Relaxed surfaces of C3Ta4Al2 (P-3m1)

Miller indices refer to the conventional cell with roughly a = 3.1 Å, c = 14.3 Å. A slab's termination, or an adsorbate's site, needn't be the most stable one. Unless it was free, the lattice is the bulk crystal's, which may come from another functional.

A (0001) slab (2 Al, 3 C and 4 Ta atoms), relaxed in r2SCAN:
9
Lattice="3.1043 0 0 -1.5521 2.6884 0 0 0 27.1135" pbc="T T F"
Al 1.552 0.896 7.473
Ta 0 0 9.73
C 0 1.792 10.933
Ta 1.552 0.896 12.216
C 0 0 13.557
Ta 0 1.792 14.898
C 1.552 0.896 16.18
Ta 0 0 17.383
Al 0 1.792 19.64

A (01-13) slab (10 Al, 15 C and 20 Ta atoms), relaxed in r2SCAN:
45
Lattice="3.1043 0 0 -1.5521 16.5728 0 0 0 25.2641" pbc="T T F"
C 1.552 10.82 7.526
Ta 0 9.387 7.693
C 1.552 13.974 7.835
Ta 0 12.396 7.871
C 0 0.562 8.087
Al 1.552 7.044 8.145
Ta 0 15.512 8.161
Al 0 4.545 8.306
Ta 1.552 1.983 8.465
Ta 1.552 10.617 9.823
C 0 12.148 9.946
Ta 1.552 13.682 10.156
C 0 15.274 10.24
Al 0 8.242 10.306
Ta 0 0.314 10.411
Al 1.552 5.743 10.547
C 1.552 1.85 10.594
Ta 0 3.333 10.812
Ta 0 11.939 12.106
C 1.552 13.427 12.32
Al 1.552 9.539 12.459
Ta 0 14.997 12.476
C 0 0 12.632
Ta 1.552 1.576 12.788
Al 0 7.034 12.806
C 0 3.146 12.944
Ta 1.552 4.634 13.158
Ta 1.552 13.24 14.452
Al 0 10.83 14.718
C 0 14.723 14.67
Ta 1.552 16.259 14.854
C 1.552 1.299 15.024
Al 1.552 8.33 14.958
Ta 0 2.891 15.108
C 1.552 4.425 15.318
Ta 0 5.956 15.441
Ta 0 14.589 16.799
Al 1.552 12.028 16.958
Ta 1.552 1.061 17.103
Al 0 9.528 17.119
C 1.552 16.011 17.177
C 0 2.599 17.429
Ta 1.552 4.177 17.393
Ta 1.552 7.186 17.571
C 0 5.753 17.739

A (01-12) slab (10 Al, 15 C and 20 Ta atoms), relaxed in r2SCAN:
45
Lattice="3.1043 0 0 0 15.4441 0 0 0 27.4492" pbc="T T F"
Ta 1.552 11.034 7.713
C 0 12.458 7.782
Al 0 8.848 8.233
Ta 1.552 13.934 8.405
C 0 0.026 8.599
Ta 1.552 1.489 9.154
C 0 3.085 9.311
Ta 1.552 4.426 9.899
Al 0 6.88 10.021
Ta 0 11.826 10.034
Al 1.552 9.501 10.37
C 1.552 13.337 10.407
Ta 0 14.829 10.854
C 1.552 0.941 11.176
Ta 0 2.505 11.578
C 1.552 4.005 11.986
Ta 0 5.445 12.408
Al 1.552 7.863 12.496
Ta 1.552 12.8 12.511
Al 0 10.404 12.585
C 0 14.24 12.957
Ta 1.552 0.331 13.336
C 0 1.872 13.725
Ta 1.552 3.413 14.113
C 0 4.948 14.492
Ta 1.552 6.387 14.938
Al 0 8.784 14.864
Al 1.552 11.325 14.953
Ta 0 13.743 15.041
C 1.552 15.183 15.463
Ta 0 1.239 15.871
C 1.552 2.802 16.274
Ta 0 4.358 16.596
C 1.552 5.851 17.042
Al 1.552 9.686 17.08
Ta 0 7.362 17.415
Al 0 12.308 17.428
Ta 1.552 14.761 17.55
C 0 0.659 18.138
Ta 1.552 2.254 18.295
C 0 3.718 18.85
Ta 1.552 5.254 19.045
Al 0 10.34 19.216
C 0 6.73 19.667
Ta 1.552 8.154 19.736
